Relaxed crystal structures

SiONH (Pna21), relaxed in r2SCAN:
{"group": "Pna2_1", "cell": {"a": 4.983, "b": 6.907, "c": 5.064}, "sites": [["Si", "4a", 0.0432, 0.1248, 0], ["O", "4a", 0.3396, 0.2001, -0.0866], ["N", "4a", 0.0253, 0.0843, 0.3333], ["H", "4a", 0.1338, 0.1838, 0.4359]]}

Si2N3H3F2 (Fdd2), relaxed in r2SCAN:
{"group": "Fdd2", "cell": {"a": 18.564, "b": 9.022, "c": 5.186}, "sites": [["Si", "16b", 0.0756, 0.0785, -0.153], ["F", "16b", 0.0486, 0.1285, -0.4348], ["N", "8a", 0, 0, -0.022], ["N", "16b", 0.0999, 0.2224, 0.0408], ["H", "8a", 0, 0, 0.1738], ["H", "16b", 0.0612, 0.2431, 0.1738]]}

Li3P2O2N3 (Cmc21), relaxed in r2SCAN:
{"group": "Cmc2_1", "cell": {"a": 14.504, "b": 5.524, "c": 4.731}, "sites": [["Li", "4a", 0, 0.6581, 0.26], ["Li", "8b", 0.201, 0.6578, 0.28], ["P", "8b", 0.0975, 0.1504, 0.2779], ["O", "8b", 0.1775, 0.3187, 0.1885], ["N", "4a", 0, 0.2891, 0.202], ["N", "8b", 0.1059, 0.1108, 0.6195]]}

Li5P3O4N4 (P1), relaxed in r2SCAN:
{"group": "P1", "cell": {"a": 5, "b": 6.273, "c": 4.796, "alpha": 90.34, "beta": 90.64, "gamma": 89.36}, "sites": [["Li", "1a", 0.07, 0.624, 0.99], ["Li", "1a", 0.9072, 0.3843, 0.4839], ["Li", "1a", 0.5648, 0.868, 0.991], ["Li", "1a", 0.4148, 0.1242, 0.4889], ["Li", "1a", 0.4157, 0.6263, 0.502], ["P", "1a", 0.0563, 0.1262, -0.011], ["P", "1a", 0.9163, 0.8848, 0.4848], ["P", "1a", 0.5564, 0.3656, 0.012], ["O", "1a", 0.5503, 0.3757, 0.3332], ["O", "1a", 0.4499, 0.5806, 0.8981], ["O", "1a", 0.0486, 0.6698, 0.4003], ["O", "1a", 0.6159, 0.8715, 0.4085], ["N", "1a", 0.0478, 0.0857, 0.3259], ["N", "1a", 0.9537, 0.9126, 0.824], ["N", "1a", 0.8675, 0.3357, 0.9086], ["N", "1a", 0.3677, 0.1692, 0.9013]]}

Li3P2O2N3 (P21), relaxed in r2SCAN:
{"group": "P2_1", "cell": {"a": 7.854, "b": 4.734, "c": 5.45, "beta": 111.13}, "sites": [["Li", "2a", 0.7992, 0, 0.5654], ["Li", "2a", 0.1956, -0.0109, 0.7575], ["Li", "2a", 0.3908, 0.0026, 0.3621], ["P", "2a", -0.0122, 0.0007, 0.1449], ["P", "2a", 0.5972, -0.0015, 0.9647], ["O", "2a", 0.1494, 0.9112, 0.3944], ["O", "2a", 0.5935, 0.9168, 0.6866], ["N", "2a", -0.0029, 0.3426, 0.1114], ["N", "2a", 0.5624, 0.3402, 0.964], ["N", "2a", 0.7969, 0.9209, 0.1892]]}
